Relaxed surfaces of P3In3GaSTeLi (P2)

Miller indices refer to the conventional cell with roughly a = 5.8 Å, b = 5.8 Å, c = 15.1 Å, beta = 101.1°. A slab's termination, or an adsorbate's site, needn't be the most stable one. Unless it was free, the lattice is the bulk crystal's, which may come from another functional.

A (001) slab (2 Ga, 6 In, 2 Li, 6 P, 2 S and 2 Te atoms), relaxed in r2SCAN+rVV10 with the first 10 atoms held:
20
Lattice="5.7814 0 0 0 5.8139 0 0 0 29.134" pbc="T T F"
P 2.808 0.064 11.594
P 0.071 2.845 11.551
In 4.335 1.469 13.052
In 1.441 4.345 13.092
P 5.75 0 14.567
P 2.915 2.907 14.567
In 1.441 1.469 16.042
In 4.335 4.345 16.082
P 2.808 5.749 17.54
P 0.071 2.969 17.583
Li 1.392 4.665 7.813
Te 2.928 2.668 8.457
S 5.745 0.21 8.884
Ga 1.395 1.402 10.222
In 4.352 4.394 10.183
Ga 1.41 4.427 18.909
In 4.342 1.404 18.955
S 0.203 0.027 20.252
Te 2.659 2.886 20.678
Li 4.788 4.258 21.308

A (001) slab (4 Ga, 12 In, 4 Li, 12 P, 4 S and 4 Te atoms), relaxed in r2SCAN+rVV10:
40
Lattice="5.8139 0 0 0 11.5629 0 0 0 29.134" pbc="T T F"
Li 4.751 4.427 7.738
Li 2.214 0.2 8.048
Te 2.716 8.877 8.42
Te 2.746 2.911 8.473
S 0.231 5.882 8.86
S 0.041 11.435 8.878
In 4.382 7.354 10.073
In 4.469 1.424 10.227
Ga 1.394 4.483 10.242
Ga 1.35 10.139 10.261
P 2.893 5.796 11.52
P 0.078 3.035 11.581
P 0.019 8.771 11.62
P 2.83 11.532 11.565
In 1.467 7.264 13.041
In 1.474 1.501 13.061
In 4.359 4.411 13.078
In 4.334 10.174 13.106
P 5.807 0.082 14.565
P 2.929 2.924 14.557
P 0.007 5.864 14.569
P 2.885 8.706 14.577
In 1.48 4.392 16.028
In 4.347 1.483 16.093
In 4.34 7.282 16.073
In 1.454 10.193 16.056
P 5.795 2.989 17.514
P 2.921 0.015 17.614
P 2.984 5.751 17.569
P 5.736 8.816 17.553
Ga 4.464 4.357 18.873
In 1.344 7.206 18.907
Ga 4.42 10.265 18.892
In 1.432 1.572 19.061
S 5.583 0.1 20.274
S 5.773 5.654 20.257
Te 3.098 3.095 20.714
Te 3.068 8.693 20.661
Li 3.6 5.982 21.086
Li 1.063 10.208 21.397

A (001) slab (2 Ga, 6 In, 2 Li, 6 P, 2 S and 2 Te atoms), relaxed in r2SCAN+rVV10 with the first 8 atoms held:
20
Lattice="5.7814 0 0 0 5.8139 0 0 0 27.7697" pbc="T T F"
P 2.808 0.064 11.594
P 0.071 2.845 11.551
In 4.335 1.469 13.052
In 1.441 4.345 13.092
P 5.75 0 14.567
P 2.915 2.907 14.567
In 1.441 1.469 16.042
In 4.335 4.345 16.082
Li 5.396 2.292 8.102
Li 2.267 5.397 8.077
Te 2.643 2.643 8.23
S 0.126 0.13 8.8
In 4.343 4.395 10.16
Ga 1.395 1.39 10.305
P 0.063 2.957 17.526
P 2.823 5.764 17.507
Ga 1.387 4.429 18.899
In 4.38 1.396 18.998
S 0.085 5.694 20.24
Te 2.803 3.026 20.592
